Relaxed crystal structures

YNbO4 (C2/c), relaxed in r2SCAN+U:
{"group": "I2/a", "cell": {"a": 5.293, "b": 10.985, "c": 5.093, "beta": 94.01}, "sites": [["Y", "4e", 0.25, 0.1215, 0], ["Nb", "4e", 0.25, 0.6419, 0], ["O", "8f", 0.0897, 0.5396, 0.7513], ["O", "8f", 1.0031, 0.7175, 0.2048]]}

LuNbO4 (P4/nbm), relaxed in r2SCAN+U:
{"group": "P4/nbm", "origin": 2, "cell": {"a": 5.279, "c": 5.032}, "sites": [["Lu", "2a", 0.25, 0.25, 0], ["Nb", "2d", 0.75, 0.25, 0.5], ["O", "8m", 0.0581, 0.9419, 0.2558]]}

ScNbO4 (P4/nbm), relaxed in r2SCAN+U:
{"group": "P4/nbm", "origin": 2, "cell": {"a": 5.116, "c": 4.935}, "sites": [["Sc", "2a", 0.25, 0.25, 0], ["Nb", "2d", 0.75, 0.25, 0.5], ["O", "8m", 0.0511, 0.9489, 0.2501]]}

InNbO4 (Pnc2), relaxed in r2SCAN+U:
{"group": "Pnc2", "cell": {"a": 5.201, "b": 4.83, "c": 5.808}, "sites": [["Nb", "2a", 0, 0, 0.185], ["In", "2b", 0.5, 0, 0.8122], ["O", "4c", 0.1565, 0.2576, 0.3817], ["O", "4c", 0.3054, 0.7904, 0.0994]]}

BiNbO4 (Pnc2), relaxed in r2SCAN+U:
{"group": "Pnc2", "cell": {"a": 5.335, "b": 5.383, "c": 5.729}, "sites": [["Nb", "2a", 0, 0, 0.185], ["Bi", "2b", 0.5, 0, 0.7695], ["O", "4c", 0.1586, 0.2319, 0.3817], ["O", "4c", 0.2909, 0.8335, 0.0705]]}

NbSbO4 (Pnc2), relaxed in r2SCAN+U:
{"group": "Pnc2", "cell": {"a": 5.31, "b": 5.362, "c": 5.707}, "sites": [["Nb", "2a", 0, 0, 0.185], ["Sb", "2b", 0.5, 0, 0.8092], ["O", "4c", 0.1503, 0.2414, 0.3793], ["O", "4c", 0.3011, 0.8394, 0.0753]]}
